Relaxed structures: I4mm BaSrTi2O6(100) [perovskite (110)] on Fd-3m Si(110)

1 cell of BaSrTi2O6(100) on 2 of Si(110), with [010] along [001]; the film is strained by −2.6% and −3.1% in the plane and +2.1% along its normal. The learned potential PET-MAD placed the film on the substrate, for up to three pairs of terminations. DFT then relaxed up to 6 Å on each side of the interface, with the rest of the substrate held and the rest of the film rigid, and the same atoms of each slab alone.

The interface (7 Ba, 4 H, 42 O, 48 Si, 7 Sr and 14 Ti atoms), relaxed in r2SCAN+rVV10:
122
Lattice="0 5.431 0 -7.6806 0 0 0 0 57.6" pbc="T T F"
H -7.673 2.223 7.2
H -3.832 2.223 7.2
H -5.749 4.58 7.2
H -1.909 4.58 7.2
Si -5.753 0.02 8.416
Si -1.913 0.02 8.416
Si -7.672 1.355 8.417
Si -3.832 1.355 8.417
Si -7.675 2.723 10.316
Si -3.835 2.723 10.316
Si -5.754 4.077 10.315
Si -1.914 4.077 10.315
Si -5.758 0.004 12.23
Si -1.918 0.004 12.23
Si -7.677 1.359 12.229
Si -3.836 1.359 12.229
Si -3.84 2.716 14.143
Si 0 2.716 14.143
Si -5.76 4.073 14.143
Si -1.92 4.073 14.143
Si -5.76 0 16.064
Si -1.92 0 16.064
Si -3.84 1.358 16.064
Si 0 1.358 16.064
Si -3.84 2.716 17.984
Si 0 2.716 17.984
Si -5.76 4.073 17.984
Si -1.92 4.073 17.984
Si -5.76 0 19.904
Si -1.92 0 19.904
Si -3.84 1.358 19.904
Si 0 1.358 19.904
Si -3.84 2.716 21.824
Si 0 2.716 21.824
Si -5.76 4.073 21.824
Si -1.92 4.073 21.824
Si -5.76 0 23.744
Si -1.92 0 23.744
Si -3.84 1.358 23.744
Si 0 1.358 23.744
Si -7.664 2.712 25.67
Si -3.83 2.717 25.671
Si -5.744 4.073 25.671
Si -1.908 4.074 25.668
Si -1.909 0.017 27.58
Si -7.654 1.335 27.579
Si -3.833 1.361 27.595
Si -5.729 5.423 27.597
Si -0.003 2.664 29.479
Si -3.718 2.768 29.488
Si -5.835 4.018 29.49
Si -1.88 4.136 29.491
O -3.229 1.93 30.888
O -6.308 4.859 30.89
Ba -0.919 0.672 31.968
Sr -4.762 0.675 32.339
Ti -2.838 3.303 32.318
O -4.757 3.406 32.337
O -0.921 3.384 32.333
Ti -6.673 3.465 32.322
O -6.643 1.958 33.498
O -2.852 4.819 33.515
O -2.791 2.047 33.657
O -6.747 4.728 33.66
O -4.757 0.667 35.023
O -0.914 0.706 35.036
Sr -0.914 3.373 35.048
Ti -2.816 0.63 35.072
Ti -6.688 0.659 35.083
Ba -4.753 3.376 35.075
O -6.676 2.049 36.437
O -2.807 4.711 36.402
O -6.679 4.763 36.448
O -2.86 1.999 36.482
Sr -4.748 0.641 37.898
Ba -0.91 0.65 37.894
Ti -6.662 3.326 37.901
Ti -2.825 3.326 37.9
O -4.757 3.449 37.888
O -0.917 3.406 37.88
O -6.668 2.044 39.295
O -2.846 2.042 39.293
O -6.688 4.756 39.328
O -2.828 4.757 39.328
Ti -6.666 0.611 40.749
Ti -2.822 0.61 40.749
O -4.757 0.69 40.728
O -0.917 0.733 40.736
Ba -4.75 3.366 40.743
Sr -0.907 3.357 40.746
O -6.687 4.757 42.141
O -2.828 4.76 42.143
O -6.668 2.041 42.176
O -2.848 2.041 42.177
Sr -4.748 0.641 43.594
Ba -0.91 0.65 43.591
Ti -6.662 3.326 43.597
Ti -2.825 3.326 43.597
O -4.757 3.449 43.584
O -0.917 3.406 43.576
O -6.668 2.044 44.991
O -2.846 2.042 44.989
O -6.688 4.756 45.025
O -2.828 4.757 45.024
Ti -2.807 0.699 46.445
O -0.917 0.709 46.381
Ba -4.752 3.382 46.401
Sr -0.911 3.379 46.379
Ti -6.701 0.593 46.458
O -4.755 0.676 46.478
O -6.765 2.117 47.721
O -2.73 4.66 47.725
O -2.806 1.907 47.971
O -6.722 4.866 47.955
Sr -4.748 0.666 49.17
Ti -6.664 3.127 49.216
O -4.759 3.4 49.187
Ti -2.839 3.626 49.212
Ba -0.92 0.668 49.538
O -0.911 3.384 49.452
O -6.516 1.84 50.403
O -2.987 4.909 50.408

The strained slab of I4mm BaSrTi2O6(100) [perovskite (110)] alone (7 Ba, 42 O, 7 Sr and 14 Ti atoms), relaxed in r2SCAN+rVV10:
70
Lattice="0 5.431 0 -7.6806 0 0 0 0 33.6" pbc="T T F"
O -6.49 4.899 7.149
O -2.966 1.805 7.152
Ba -0.878 0.647 8.031
O -0.887 3.361 8.081
Ti -2.81 3.107 8.316
O -4.72 3.376 8.349
Ti -6.644 3.602 8.322
Sr -4.73 0.644 8.374
O -6.675 1.874 9.563
O -2.756 4.854 9.574
O -2.702 2.113 9.834
O -6.765 4.618 9.831
O -4.725 0.648 11.042
Ti -2.784 0.573 11.085
Ti -6.669 0.676 11.102
Ba -4.726 3.359 11.129
O -0.883 0.684 11.166
Sr -0.884 3.355 11.156
O -6.631 2.037 12.505
O -2.797 4.708 12.479
O -2.848 1.993 12.586
O -6.627 4.758 12.557
Ba -0.882 0.636 13.947
O -4.729 3.434 13.94
O -0.889 3.392 13.932
Sr -4.72 0.627 13.95
Ti -6.635 3.312 13.953
Ti -2.797 3.312 13.953
O -6.641 2.03 15.347
O -2.819 2.028 15.345
O -6.66 4.742 15.381
O -2.8 4.743 15.38
Ti -6.638 0.597 16.801
Ti -2.794 0.596 16.801
O -4.729 0.676 16.78
O -0.889 0.719 16.788
Sr -0.879 3.343 16.798
Ba -4.722 3.352 16.795
O -6.64 2.027 18.228
O -2.82 2.027 18.229
O -6.659 4.743 18.193
O -2.8 4.746 18.195
Sr -4.72 0.627 19.646
Ba -0.882 0.636 19.643
Ti -6.635 3.312 19.649
Ti -2.797 3.312 19.649
O -4.729 3.434 19.637
O -0.889 3.392 19.629
O -6.641 2.03 21.044
O -2.819 2.028 21.042
O -6.66 4.742 21.077
O -2.8 4.743 21.076
O -0.889 0.696 22.434
Sr -0.883 3.365 22.432
Ti -6.673 0.579 22.51
O -4.727 0.662 22.53
Ti -2.779 0.685 22.497
Ba -4.724 3.368 22.454
O -6.738 2.103 23.773
O -2.702 4.646 23.778
O -2.778 1.893 24.024
O -6.694 4.852 24.007
Sr -4.72 0.652 25.223
O -4.732 3.386 25.239
Ti -6.636 3.114 25.269
Ti -2.811 3.612 25.265
O -0.883 3.37 25.504
Ba -0.892 0.654 25.59
O -6.489 1.826 26.455
O -2.96 4.895 26.461
